Relaxed point defects in K3BiO3 (I-43m)

Each is one defect in a periodic cell, named by the atoms that it adds and removes. Nearby atoms may have rearranged, and its site needn't be the most stable one. Unless it was free, the lattice is the bulk crystal's, which may come from another functional.

One O vacancy (Bi8K24O23, charge +2), loosely relaxed in r2SCAN:
55
Lattice="0 0 -10.6916 0 10.6916 0 10.6916 0 0" pbc="T T T"
Bi 1.446 1.439 -9.569
K 4.03 4.028 -9.572
K 6.666 6.667 -9.571
K 6.606 1.31 -9.368
K 9.33 4.309 -9.426
K 1.308 6.604 -9.37
K 4.31 9.327 -9.424
O 3.443 1.286 -9.335
O 1.287 3.437 -9.34
O 9.327 7.105 -9.283
O 7.102 9.327 -9.281
Bi 9.171 9.172 -9.147
O 6.702 3.958 -8.974
O 3.954 6.7 -8.972
O 9.406 9.407 -7.081
Bi 6.936 3.813 -6.906
Bi 3.807 6.935 -6.904
O 9.033 3.901 -6.795
O 3.902 9.032 -6.791
K 4.149 1.093 -6.676
O 6.709 1.739 -6.713
K 1.091 4.149 -6.677
O 1.731 6.713 -6.715
K 9.51 6.688 -6.641
K 6.687 9.505 -6.64
K 9.256 1.298 -6.322
K 1.298 9.26 -6.325
K 9.525 4.066 -4.052
K 9.379 9.376 -4.145
K 4.072 9.523 -4.051
K 6.634 1.112 -4.014
O 3.915 1.69 -4.044
O 1.688 3.919 -4.043
K 1.111 6.639 -4.014
O 8.991 6.741 -3.963
O 6.745 8.981 -3.965
Bi 3.765 3.767 -3.816
Bi 6.911 6.903 -3.792
K 1.307 1.314 -3.648
O 9.298 1.392 -3.592
O 1.397 9.305 -3.594
O 3.866 3.868 -1.724
O 6.738 6.736 -1.717
Bi 9.13 1.612 -1.529
Bi 1.615 9.137 -1.531
K 4.363 1.266 -1.378
O 7.073 1.409 -1.358
O 9.299 3.676 -1.391
K 1.265 4.365 -1.378
O 1.408 7.082 -1.358
O 3.678 9.3 -1.392
K 9.364 6.524 -1.31
K 6.52 9.363 -1.313
K 6.624 4.076 -1.154
K 4.076 6.624 -1.154

One O vacancy (Bi8K24O23, charge +1, atomic moments summing to 0.6 μB), relaxed in r2SCAN:
55
Lattice="0 0 -10.6916 0 10.6916 0 10.6916 0 0" pbc="T T T"
K 4.078 4.075 -9.591
K 6.671 6.673 -9.573
K 6.516 1.32 -9.386
Bi 1.573 1.567 -9.434
K 9.374 4.269 -9.417
K 1.317 6.518 -9.389
K 4.268 9.371 -9.415
O 3.633 1.4 -9.305
O 1.402 3.626 -9.305
O 9.32 7.088 -9.282
O 7.081 9.322 -9.28
Bi 9.157 9.163 -9.136
O 6.743 3.969 -8.974
O 3.965 6.739 -8.972
O 9.359 9.361 -7.057
Bi 6.941 3.81 -6.905
Bi 3.803 6.939 -6.903
O 9.032 3.914 -6.77
O 3.913 9.03 -6.767
K 4.119 1.11 -6.69
O 6.725 1.733 -6.723
K 1.106 4.119 -6.689
O 1.725 6.729 -6.725
K 9.532 6.676 -6.642
K 6.674 9.53 -6.641
K 9.3 1.295 -6.383
K 1.295 9.304 -6.385
K 9.373 9.369 -4.176
K 6.61 1.113 -4.026
O 3.892 1.678 -4.042
O 1.674 3.896 -4.039
K 9.538 4.04 -4.039
K 1.112 6.614 -4.026
O 8.982 6.731 -3.954
O 6.734 8.973 -3.957
K 4.045 9.537 -4.039
Bi 3.755 3.759 -3.853
Bi 6.903 6.895 -3.787
K 1.285 1.291 -3.602
O 9.269 1.38 -3.618
O 1.386 9.274 -3.62
O 3.906 3.91 -1.775
O 6.743 6.74 -1.71
Bi 9.08 1.569 -1.541
Bi 1.575 9.083 -1.542
O 7.011 1.413 -1.39
O 9.284 3.638 -1.389
O 1.414 7.014 -1.391
O 3.645 9.285 -1.391
K 4.279 1.287 -1.346
K 1.284 4.277 -1.344
K 9.378 6.488 -1.3
K 6.486 9.376 -1.303
K 6.626 4.064 -1.149
K 4.065 6.627 -1.148

One Bi vacancy (Bi7K24O24, charge -3), relaxed in r2SCAN:
55
Lattice="0 0 -10.6916 0 10.6916 0 10.6916 0 0" pbc="T T T"
K 6.631 6.632 -9.556
O 4.248 1.241 -9.452
K 3.77 3.771 -9.515
O 1.242 4.246 -9.456
K 6.707 1.329 -9.362
K 9.431 4.157 -9.386
K 1.328 6.707 -9.365
K 4.16 9.43 -9.38
O 9.263 7.067 -9.321
O 7.061 9.262 -9.318
Bi 9.118 9.123 -9.105
O 6.747 4.016 -8.957
O 4.014 6.742 -8.957
O 9.206 9.208 -7.027
K 3.768 1.179 -6.923
K 1.166 3.766 -6.927
Bi 6.855 3.803 -6.891
Bi 3.796 6.844 -6.891
O 6.744 1.737 -6.676
O 8.92 3.993 -6.697
K 9.683 6.57 -6.699
O 1.728 6.746 -6.679
O 3.999 8.907 -6.691
K 6.569 9.686 -6.698
K 9.428 1.304 -6.529
K 1.31 9.429 -6.536
O 1.239 1.238 -6.446
K 9.425 9.421 -4.315
K 6.631 1.136 -4.06
K 9.682 3.993 -4.121
K 1.135 6.636 -4.06
K 3.995 9.683 -4.122
K 1.328 1.33 -3.985
O 4.013 1.733 -3.95
O 1.729 4.015 -3.95
O 9.004 6.751 -3.94
O 6.754 9 -3.941
Bi 3.796 3.8 -3.848
Bi 6.929 6.926 -3.766
O 9.263 1.37 -3.626
O 1.374 9.268 -3.624
O 3.999 4 -1.785
O 6.754 6.751 -1.691
Bi 9.119 1.583 -1.569
Bi 1.588 9.126 -1.568
O 9.208 3.662 -1.483
O 3.668 9.208 -1.484
O 7.061 1.372 -1.43
O 1.373 7.07 -1.427
K 4.158 1.312 -1.262
K 1.31 4.158 -1.265
K 9.425 6.376 -1.268
K 6.376 9.424 -1.268
K 6.57 3.993 -1.008
K 3.995 6.57 -1.008

One Bi vacancy (Bi7K24O24, charge -4, atomic moments summing to 0.4 μB), relaxed in r2SCAN:
55
Lattice="0 0 -10.6916 0 10.6916 0 10.6916 0 0" pbc="T T T"
K 6.641 6.641 -9.579
K 3.787 3.787 -9.524
O 4.284 1.274 -9.417
K 6.748 1.328 -9.361
K 9.456 4.149 -9.419
O 1.276 4.291 -9.422
K 1.329 6.753 -9.364
K 4.147 9.454 -9.416
O 9.26 7.048 -9.316
O 7.044 9.258 -9.315
Bi 9.125 9.128 -9.192
O 6.763 4.027 -8.946
O 4.027 6.759 -8.946
O 9.21 9.211 -7.068
K 3.786 1.17 -6.905
K 1.165 3.783 -6.91
Bi 6.879 3.81 -6.882
Bi 3.805 6.873 -6.882
O 6.762 1.747 -6.663
O 8.945 3.986 -6.706
K 9.681 6.591 -6.717
O 1.74 6.76 -6.666
O 3.988 8.938 -6.702
K 6.59 9.682 -6.718
K 9.454 1.273 -6.54
K 1.274 9.453 -6.546
O 1.275 1.271 -6.403
K 9.406 9.402 -4.239
K 9.681 3.974 -4.101
K 1.115 6.644 -4.05
K 3.977 9.682 -4.1
K 6.642 1.114 -4.05
O 8.97 6.706 -3.986
O 6.708 8.963 -3.989
K 1.329 1.33 -3.941
O 4.027 1.746 -3.932
O 1.742 4.027 -3.933
Bi 3.806 3.81 -3.818
Bi 6.896 6.89 -3.803
O 9.261 1.375 -3.643
O 1.379 9.264 -3.644
O 3.988 3.99 -1.754
O 6.707 6.705 -1.73
Bi 9.126 1.497 -1.563
Bi 1.497 9.129 -1.564
O 9.21 3.622 -1.481
O 3.622 9.212 -1.48
O 7.044 1.377 -1.432
O 1.378 7.049 -1.431
K 9.405 6.452 -1.288
K 6.451 9.403 -1.291
K 4.146 1.275 -1.237
K 1.274 4.148 -1.241
K 6.591 3.974 -1.011
K 3.976 6.592 -1.011

One interstitial O atom (Bi8K24O25, charge -2), loosely relaxed in r2SCAN:
57
Lattice="0 0 -10.6916 0 10.6916 0 10.6916 0 0" pbc="T T T"
K 3.984 3.956 -9.528
K 6.728 6.696 -9.523
O 9.392 1.117 -9.387
K 1.201 6.41 -9.382
K 4.252 9.434 -9.372
K 6.712 1.336 -9.329
O 3.6 1.352 -9.304
O 1.344 3.589 -9.285
K 9.332 3.84 -9.33
O 9.31 7.064 -9.312
O 7.037 9.338 -9.27
Bi 1.422 1.479 -9.157
Bi 9.164 9.313 -9.166
O 3.899 6.746 -8.987
O 6.632 4.036 -8.893
O 1.357 1.37 -7.046
O 9.268 9.338 -7.039
Bi 3.759 6.889 -6.915
Bi 6.824 3.86 -6.824
K 3.989 1.134 -6.703
K 9.332 1.335 -6.716
K 1.027 4.002 -6.659
O 1.689 6.707 -6.721
K 9.524 6.694 -6.731
O 3.934 8.96 -6.716
K 6.649 9.637 -6.652
O 6.62 1.796 -6.619
O 8.893 4.035 -6.631
K 1.255 9.373 -6.516
K 9.373 9.435 -4.251
K 1.226 1.26 -4.246
K 6.701 1.133 -3.99
K 9.53 3.959 -3.984
K 1.05 6.606 -4.045
K 4.036 9.588 -4.036
O 3.908 1.663 -3.91
O 1.692 3.922 -3.941
O 8.994 6.749 -3.901
O 6.718 8.958 -3.94
Bi 3.764 3.735 -3.766
Bi 6.922 6.889 -3.765
O 9.304 1.354 -3.601
O 1.401 9.243 -3.641
O 3.939 3.923 -1.694
O 6.721 6.705 -1.697
Bi 1.564 9.085 -1.558
O 7.041 1.37 -1.356
Bi 9.154 1.478 -1.426
O 1.415 7.003 -1.413
O 3.648 9.239 -1.401
O 9.28 3.589 -1.344
K 1.264 4.16 -1.267
K 6.512 9.371 -1.259
K 4.245 1.26 -1.227
K 9.382 6.411 -1.204
K 6.655 4.003 -1.028
K 4.046 6.604 -1.048

One interstitial O atom (Bi8K24O25, charge -1, atomic moments summing to 0.8 μB), loosely relaxed in r2SCAN:
57
Lattice="0 0 -10.6916 0 10.6916 0 10.6916 0 0" pbc="T T T"
K 4.024 4.003 -9.543
K 6.718 6.694 -9.547
K 9.358 3.619 -9.356
K 1.247 6.407 -9.398
O 9.377 7.251 -9.378
K 4.221 9.405 -9.355
O 9.284 0.87 -9.285
K 6.58 1.347 -9.344
O 3.682 1.382 -9.262
O 1.381 3.569 -9.297
O 6.961 9.337 -9.213
Bi 1.567 1.477 -9.134
O 3.926 6.735 -8.973
Bi 9.049 9.393 -9.049
O 6.707 4.043 -8.947
O 1.402 1.371 -7.043
O 9.213 9.336 -6.961
Bi 6.873 3.886 -6.869
Bi 3.752 6.887 -6.899
O 6.652 1.827 -6.652
K 1.078 4.011 -6.662
O 8.951 4.039 -6.706
O 1.675 6.716 -6.745
K 9.547 6.691 -6.721
O 3.91 8.96 -6.703
K 4.021 1.138 -6.639
K 9.345 1.344 -6.584
K 6.582 9.635 -6.583
K 1.251 9.376 -6.482
K 1.242 1.27 -4.237
K 9.355 9.407 -4.22
K 6.635 1.139 -4.022
K 9.544 4.004 -4.022
K 1.071 6.613 -4.049
K 4.01 9.569 -4.01
O 3.902 1.668 -3.906
O 1.692 3.925 -3.947
O 8.98 6.738 -3.928
O 6.705 8.961 -3.913
Bi 3.765 3.744 -3.77
Bi 6.906 6.888 -3.757
O 9.259 1.383 -3.683
O 1.373 9.26 -3.619
O 3.943 3.926 -1.697
O 6.745 6.715 -1.681
Bi 9.13 1.476 -1.567
Bi 1.548 9.071 -1.543
O 7.037 1.372 -1.403
O 9.291 3.569 -1.379
O 1.417 6.989 -1.415
O 3.626 9.257 -1.374
K 1.281 4.168 -1.286
K 6.479 9.374 -1.252
K 4.238 1.271 -1.245
K 9.398 6.409 -1.248
K 6.657 4.011 -1.08
K 4.051 6.611 -1.071

One interstitial Bi atom (Bi9K24O24, charge +3), loosely relaxed in r2SCAN:
57
Lattice="0 0 -10.6916 0 10.6916 0 10.6916 0 0" pbc="T T T"
K 6.625 6.686 -9.766
K 4.025 4.095 -9.55
K 6.39 1.339 -9.354
K 9.463 4.376 -9.429
K 1.307 6.591 -9.365
O 3.74 1.467 -9.345
O 1.352 3.619 -9.343
K 4.154 9.389 -9.318
O 6.984 9.382 -9.27
Bi 1.676 1.553 -9.202
O 6.838 3.994 -9.021
O 9.195 7.335 -9.038
O 4.027 6.719 -8.853
Bi 8.988 9.364 -8.925
O 1.534 1.376 -7.124
K 9.649 1.685 -7.115
Bi 6.993 3.99 -6.97
K 6.549 8.085 -6.958
O 9.037 4.223 -6.831
Bi 3.649 6.852 -6.802
K 4.172 1.036 -6.685
K 1.299 4.087 -6.718
O 1.579 6.835 -6.742
O 6.985 1.879 -6.621
O 4.01 8.899 -6.629
O 8.861 9.686 -6.647
K 9.691 6.77 -6.475
K 1.321 9.453 -6.367
Bi 7.456 0 -5.353
K 1.319 1.239 -4.353
K 9.684 3.923 -4.214
O 8.859 1.005 -4.057
O 4.005 1.794 -4.079
O 6.987 8.812 -4.087
O 1.576 3.86 -3.962
K 1.294 6.612 -3.981
K 4.172 9.653 -4.02
Bi 3.647 3.842 -3.91
O 9.039 6.471 -3.861
K 6.545 2.602 -3.746
Bi 6.994 6.702 -3.73
K 9.644 9.012 -3.574
O 1.532 9.323 -3.582
O 4.03 3.978 -1.86
Bi 8.982 1.329 -1.775
O 6.838 6.704 -1.676
O 9.202 3.355 -1.65
Bi 1.676 9.146 -1.504
K 4.139 1.309 -1.393
O 6.977 1.312 -1.431
O 1.344 7.083 -1.355
O 3.739 9.23 -1.358
K 6.386 9.356 -1.352
K 1.313 4.109 -1.337
K 9.46 6.313 -1.263
K 4.019 6.601 -1.157
K 6.625 4.005 -0.938

One interstitial Bi atom (Bi9K24O24, charge +2, atomic moments summing to 0.7 μB), relaxed in r2SCAN:
57
Lattice="0 0 -10.6916 0 10.6916 0 10.6916 0 0" pbc="T T T"
K 6.591 6.615 -9.765
K 4.043 4.078 -9.511
O 6.918 9.246 -9.463
K 9.457 4.391 -9.439
K 1.305 6.554 -9.427
K 4.16 9.365 -9.38
K 6.425 1.257 -9.255
O 3.801 1.441 -9.276
O 1.387 3.564 -9.328
O 9.199 7.13 -9.264
Bi 1.736 1.507 -9.179
Bi 8.967 9.181 -9.245
O 6.842 3.94 -8.938
O 3.97 6.709 -8.906
K 9.607 1.635 -7.561
O 1.506 1.355 -7.113
O 8.932 9.533 -7.125
K 6.455 8.347 -7.002
Bi 7.069 3.941 -6.888
O 9.124 4.129 -6.808
O 1.548 6.782 -6.79
Bi 3.614 6.846 -6.849
K 1.205 4.045 -6.681
O 3.877 8.908 -6.691
K 4.188 1.036 -6.612
K 9.632 6.792 -6.597
O 7.058 1.832 -6.527
K 1.21 9.434 -6.381
Bi 7.933 0 -5.352
K 1.21 1.261 -4.323
O 7.06 8.865 -4.174
K 9.632 3.899 -4.103
K 4.188 9.66 -4.091
O 3.877 1.786 -4.01
K 1.203 6.65 -4.017
Bi 3.615 3.847 -3.85
O 1.549 3.913 -3.91
O 9.12 6.561 -3.895
Bi 7.066 6.756 -3.816
K 6.456 2.344 -3.703
O 8.931 1.158 -3.579
O 1.507 9.342 -3.591
K 9.608 9.058 -3.143
O 3.968 3.985 -1.793
O 6.839 6.755 -1.766
Bi 8.969 1.513 -1.459
Bi 1.737 9.191 -1.524
K 6.424 9.438 -1.45
O 9.2 3.564 -1.438
O 1.383 7.134 -1.373
O 3.802 9.254 -1.428
K 4.162 1.33 -1.323
K 1.304 4.143 -1.275
K 9.455 6.304 -1.262
O 6.92 1.447 -1.24
K 4.041 6.617 -1.193
K 6.591 4.077 -0.938

O in place of one K atom (Bi8K23O25, charge +1, atomic moments summing to 1.7 μB), loosely relaxed in r2SCAN:
56
Lattice="0 0 -10.6916 0 10.6916 0 10.6916 0 0" pbc="T T T"
K 6.79 6.622 -9.659
O 3.517 1.175 -9.39
K 6.303 1.397 -9.404
O 1.304 3.578 -9.368
K 9.363 4.225 -9.412
K 1.337 6.319 -9.412
K 4.3 9.339 -9.431
O 9.398 7.096 -9.297
O 7.054 9.287 -9.27
Bi 1.507 1.541 -9.177
O 4.247 5.324 -9.201
Bi 9.141 9.164 -9.106
O 6.784 4.005 -8.962
O 4.084 6.679 -8.948
O 1.33 1.334 -7.12
O 9.312 9.309 -7.03
Bi 6.883 3.823 -6.9
K 4.013 1.157 -6.731
O 6.688 1.753 -6.735
K 1.096 4.011 -6.702
O 8.96 3.968 -6.727
O 1.789 6.692 -6.725
Bi 3.817 6.86 -6.664
O 3.967 8.891 -6.74
K 9.543 6.656 -6.637
K 6.677 9.618 -6.614
K 9.337 1.318 -6.457
K 1.295 9.358 -6.45
K 1.231 1.216 -4.195
K 9.371 9.365 -4.186
O 3.877 1.6 -4.062
Bi 3.72 3.683 -4.071
O 1.636 3.875 -4.061
K 6.605 1.141 -4.013
K 9.53 4.015 -4.028
K 1.05 6.582 -3.989
O 8.983 6.719 -3.961
O 6.721 8.948 -3.97
K 4.044 9.575 -4
Bi 6.915 6.878 -3.758
O 9.259 1.364 -3.593
O 1.405 9.215 -3.618
O 4.031 3.973 -2.066
O 6.792 6.745 -1.686
Bi 9.087 1.591 -1.523
Bi 1.6 9.056 -1.537
O 7.017 1.41 -1.362
O 9.269 3.66 -1.378
K 1.449 4.155 -1.35
O 1.451 6.979 -1.358
O 3.674 9.229 -1.367
K 4.183 1.388 -1.347
K 9.439 6.429 -1.316
K 6.481 9.396 -1.321
K 4.095 6.494 -1.184
K 6.492 4.053 -1.017

O in place of one K atom (Bi8K23O25, charge -1), loosely relaxed in r2SCAN:
56
Lattice="0 0 -10.6916 0 10.6916 0 10.6916 0 0" pbc="T T T"
K 6.604 6.609 -9.576
K 9.438 4.229 -9.452
K 1.315 6.314 -9.544
O 3.624 1.27 -9.421
K 6.38 1.402 -9.427
O 1.321 3.527 -9.42
O 9.29 7.068 -9.369
K 4.24 9.371 -9.392
O 7.031 9.307 -9.326
Bi 1.563 1.481 -9.23
O 3.905 6.767 -9.169
Bi 9.109 9.139 -9.18
O 6.896 3.973 -8.989
O 1.437 1.334 -7.138
Bi 3.705 6.708 -7.099
O 9.296 9.298 -7.103
K 4.077 1.845 -6.885
Bi 7.048 3.85 -6.928
O 1.629 6.723 -6.919
O 6.794 1.767 -6.761
O 9.144 3.927 -6.791
K 1.209 4.008 -6.783
K 9.593 6.648 -6.714
O 4.046 8.728 -6.692
K 6.606 9.626 -6.687
K 9.426 1.294 -6.563
K 1.398 9.36 -6.584
O 3.996 4.974 -5.675
K 1.227 1.165 -4.345
K 9.396 9.35 -4.299
K 1.189 6.576 -4.167
K 6.622 1.125 -4.097
O 3.894 1.596 -4.113
K 9.539 4.01 -4.09
K 4.058 9.541 -4.141
Bi 3.616 3.669 -3.988
O 1.549 3.8 -3.983
O 8.976 6.722 -4.006
O 6.766 8.996 -3.977
Bi 6.896 6.91 -3.816
O 9.265 1.346 -3.654
O 1.403 9.223 -3.72
O 4.026 4.024 -2.009
O 6.76 6.751 -1.735
Bi 9.071 1.567 -1.584
Bi 1.579 9.054 -1.645
O 1.417 6.976 -1.512
O 3.646 9.267 -1.468
O 6.99 1.419 -1.442
O 9.249 3.639 -1.444
K 9.382 6.423 -1.363
K 4.199 1.367 -1.347
K 1.374 4.16 -1.328
K 6.425 9.388 -1.336
K 4.064 6.556 -1.137
K 6.54 4.063 -1.025

O in place of one K atom (Bi8K23O25, charge -3), loosely relaxed in r2SCAN:
56
Lattice="0 0 -10.6916 0 10.6916 0 10.6916 0 0" pbc="T T T"
K 6.355 6.494 -9.737
K 6.233 1.412 -9.395
K 9.396 4.393 -9.382
O 1.11 3.276 -9.257
O 8.93 7.075 -9.252
K 4.019 9.096 -9.275
O 6.816 9.372 -9.251
O 3.478 1.162 -9.177
Bi 8.887 9.134 -9.158
Bi 1.416 1.278 -8.925
O 6.833 3.931 -8.928
K 3.801 4.062 -8.944
O 4.237 6.627 -8.28
O 9.164 9.372 -7.085
Bi 6.914 3.878 -6.87
O 1.338 1.378 -6.821
K 1.013 4.122 -6.761
O 6.671 1.792 -6.658
O 9.008 3.986 -6.655
K 9.55 6.713 -6.694
K 4.014 1.003 -6.625
O 1.565 6.791 -6.554
K 6.513 9.548 -6.603
O 3.774 9.106 -6.528
K 9.295 1.344 -6.42
Bi 3.639 7.016 -6.379
K 1.142 9.398 -6.346
Bi 3.739 3.68 -4.637
K 1.254 1.417 -4.072
K 9.298 9.476 -4.11
K 9.562 4.144 -3.982
K 6.59 1.371 -3.944
O 3.921 1.705 -3.938
O 1.826 4.13 -3.858
K 0.994 6.7 -3.945
O 8.983 6.825 -3.945
O 6.686 9.133 -3.928
K 3.995 9.708 -3.891
Bi 6.87 6.997 -3.828
O 5.271 4.673 -3.689
O 9.277 1.485 -3.566
O 1.305 9.417 -3.513
K 3.96 6.328 -1.855
O 6.746 6.893 -1.758
Bi 9.127 1.674 -1.479
O 9.266 3.74 -1.369
O 1.282 7.105 -1.396
Bi 1.514 9.146 -1.434
O 7.074 1.406 -1.308
K 6.435 4.106 -1.33
O 3.586 9.243 -1.308
K 6.273 9.46 -1.259
K 4.037 1.667 -1.22
K 9.337 6.492 -1.23
K 1.478 4.396 -1.032
O 3.979 4.114 -0.673

O in place of one K atom (Bi8K23O25, charge -2, atomic moments summing to 0.8 μB), loosely relaxed in r2SCAN:
56
Lattice="0 0 -10.6916 0 10.6916 0 10.6916 0 0" pbc="T T T"
O 3.554 1.257 -9.468
O 1.273 3.532 -9.477
K 6.615 6.611 -9.541
K 6.292 1.42 -9.431
K 9.41 4.238 -9.421
K 1.426 6.284 -9.43
K 4.236 9.388 -9.39
Bi 1.504 1.484 -9.274
O 9.321 7.065 -9.342
O 7.06 9.318 -9.341
Bi 9.133 9.136 -9.155
O 6.848 3.961 -9.028
O 3.963 6.817 -9.031
O 1.32 1.303 -7.195
O 9.277 9.276 -7.076
Bi 6.907 3.856 -6.949
Bi 3.85 6.871 -6.95
K 4.015 1.452 -6.821
O 6.754 1.755 -6.792
K 1.396 4.001 -6.822
O 9.033 3.972 -6.773
O 1.746 6.734 -6.794
O 3.984 9.002 -6.753
K 9.651 6.604 -6.695
K 6.601 9.648 -6.695
K 9.373 1.353 -6.582
K 1.369 9.356 -6.58
O 4.023 4.074 -6.174
K 1.242 1.24 -4.377
K 9.387 9.387 -4.306
K 6.594 1.184 -4.109
O 3.867 1.617 -4.05
Bi 3.699 3.714 -4.069
K 9.579 4.032 -4.134
K 1.178 6.596 -4.108
K 4.032 9.582 -4.133
O 1.601 3.865 -4.042
O 8.993 6.754 -3.98
O 6.755 8.999 -3.978
Bi 6.915 6.921 -3.787
O 9.256 1.375 -3.671
O 1.374 9.261 -3.673
O 4.035 4.045 -1.967
O 6.784 6.786 -1.707
Bi 9.072 1.596 -1.6
Bi 1.591 9.08 -1.602
O 9.241 3.667 -1.475
O 3.661 9.251 -1.471
K 4.175 1.425 -1.37
O 6.996 1.431 -1.445
K 1.416 4.18 -1.37
O 1.427 7.004 -1.443
K 9.418 6.424 -1.337
K 6.408 9.423 -1.335
K 6.537 4.079 -1.033
K 4.076 6.549 -1.037

O in place of one Bi atom (Bi7K24O25, charge -1), loosely relaxed in r2SCAN:
56
Lattice="0 0 -10.6916 0 10.6916 0 10.6916 0 0" pbc="T T T"
K 6.616 6.616 -9.551
O 4.471 1.184 -9.505
K 3.993 3.673 -9.504
K 4.21 9.385 -9.461
K 6.912 1.292 -9.377
K 1.308 6.408 -9.361
K 9.338 4.155 -9.287
O 7.15 9.198 -9.322
O 9.336 6.977 -9.244
Bi 9.2 9.061 -9.124
O 1.18 3.556 -9.031
O 6.739 4.011 -8.925
O 3.918 6.655 -8.942
O 1.885 2.432 -8.354
O 1.052 1.707 -7.368
K 3.937 1.2 -7.039
O 9.295 9.316 -7.044
Bi 6.816 3.812 -6.857
Bi 3.743 6.931 -6.887
O 3.908 9.006 -6.775
O 6.737 1.743 -6.664
O 1.656 6.824 -6.724
K 6.581 9.664 -6.737
O 8.883 4.042 -6.621
K 9.52 6.682 -6.594
K 1.298 9.512 -6.638
K 9.331 1.37 -6.496
K 1.049 4.167 -6.505
K 9.351 9.401 -4.253
K 1.285 1.298 -4.211
K 6.596 1.121 -4.064
O 3.894 1.725 -4.051
K 4.015 9.623 -4.113
K 9.52 4.075 -3.989
K 1.098 6.665 -4.008
O 6.705 8.978 -3.957
O 1.643 3.935 -3.859
O 8.966 6.766 -3.896
Bi 3.732 3.783 -3.78
Bi 6.884 6.907 -3.756
O 9.324 1.416 -3.694
O 1.349 9.306 -3.649
O 3.928 3.908 -1.711
O 6.711 6.72 -1.684
Bi 9.177 1.535 -1.611
Bi 1.579 9.098 -1.573
O 7.125 1.357 -1.484
O 3.648 9.172 -1.506
O 9.297 3.611 -1.354
O 1.354 7.023 -1.37
K 4.219 1.224 -1.302
K 9.358 6.412 -1.254
K 6.402 9.408 -1.262
K 1.315 4.028 -1.156
K 6.589 3.946 -1.022
K 4.017 6.564 -1.048

O in place of one Bi atom (Bi7K24O25, charge -3), loosely relaxed in r2SCAN:
56
Lattice="0 0 -10.6916 0 10.6916 0 10.6916 0 0" pbc="T T T"
K 3.826 3.826 -9.601
K 6.715 6.673 -9.566
O 4.339 1.308 -9.511
O 1.32 4.386 -9.513
K 6.775 1.352 -9.394
K 9.616 3.669 -9.368
K 1.348 6.821 -9.411
O 9.332 7.206 -9.382
K 4.178 9.484 -9.436
O 7.055 9.313 -9.328
Bi 9.119 9.242 -9.08
O 6.866 4.041 -9.03
O 4.065 6.789 -8.971
O 0.929 1.147 -7.681
K 3.643 1.181 -7.073
K 1.187 3.748 -7.022
Bi 6.889 3.853 -6.963
O 9.141 9.201 -6.994
Bi 3.798 6.914 -6.913
K 9.679 6.561 -6.792
O 6.699 1.796 -6.704
O 8.953 3.976 -6.707
O 1.727 6.777 -6.724
O 3.934 8.99 -6.745
K 6.514 9.711 -6.716
K 1.241 9.44 -6.64
K 9.328 1.28 -6.468
O 1.163 1.255 -6.198
K 9.423 9.379 -4.321
K 3.985 9.672 -4.151
K 6.597 1.134 -4.104
K 9.704 3.995 -4.144
K 1.126 6.653 -4.11
O 3.973 1.716 -4.008
O 1.749 4.009 -4.014
O 6.747 8.974 -3.965
Bi 3.819 3.792 -3.929
O 9.019 6.728 -3.944
K 1.32 1.337 -3.806
Bi 6.942 6.897 -3.783
O 9.25 1.352 -3.679
O 1.364 9.301 -3.619
O 4.034 4.003 -1.866
O 6.779 6.744 -1.704
Bi 9.105 1.528 -1.623
Bi 1.596 9.098 -1.57
O 7.046 1.372 -1.485
O 9.26 3.598 -1.496
O 1.415 7.039 -1.49
O 3.674 9.21 -1.507
K 4.205 1.315 -1.309
K 1.346 4.23 -1.319
K 6.388 9.41 -1.293
K 9.448 6.329 -1.232
K 6.611 4.002 -1.037
K 4.037 6.569 -1.026

O in place of one Bi atom (Bi7K24O25, charge -2, atomic moments summing to 0.8 μB), relaxed in r2SCAN:
56
Lattice="0 0 -10.6916 0 10.6916 0 10.6916 0 0" pbc="T T T"
K 3.885 3.878 -9.561
K 6.694 6.661 -9.573
O 4.262 1.332 -9.487
K 6.728 1.338 -9.419
K 9.539 3.814 -9.381
O 1.343 4.285 -9.446
K 1.334 6.762 -9.419
O 9.324 7.162 -9.367
K 4.175 9.462 -9.434
O 7.054 9.306 -9.329
Bi 9.124 9.209 -9.106
O 6.826 4.017 -9.018
O 4.029 6.776 -8.985
O 1.058 1.209 -7.721
K 3.789 1.196 -6.973
O 9.192 9.228 -7.019
Bi 6.899 3.828 -6.948
K 1.188 3.882 -6.904
Bi 3.796 6.923 -6.923
K 9.643 6.581 -6.761
O 3.93 8.999 -6.76
O 6.719 1.763 -6.737
O 8.97 3.958 -6.725
O 1.724 6.767 -6.741
K 6.558 9.66 -6.706
K 1.257 9.436 -6.581
K 9.368 1.278 -6.495
O 1.252 1.33 -6.29
K 9.388 9.366 -4.311
K 6.601 1.131 -4.114
K 9.657 4.002 -4.117
K 1.121 6.637 -4.11
K 4.001 9.651 -4.137
O 3.965 1.719 -4.017
O 1.721 3.989 -4.004
O 9.002 6.717 -3.958
O 6.727 8.959 -3.977
Bi 3.793 3.791 -3.9
K 1.311 1.328 -3.837
Bi 6.925 6.885 -3.79
O 9.253 1.354 -3.684
O 1.367 9.287 -3.656
O 4.002 3.988 -1.835
O 6.765 6.731 -1.713
Bi 9.1 1.52 -1.622
Bi 1.58 9.102 -1.595
O 7.035 1.374 -1.487
O 9.275 3.591 -1.468
O 1.406 7.038 -1.482
O 3.656 9.233 -1.493
K 4.215 1.316 -1.337
K 1.341 4.227 -1.32
K 9.425 6.362 -1.259
K 6.399 9.39 -1.311
K 6.613 4.009 -1.063
K 4.039 6.588 -1.058
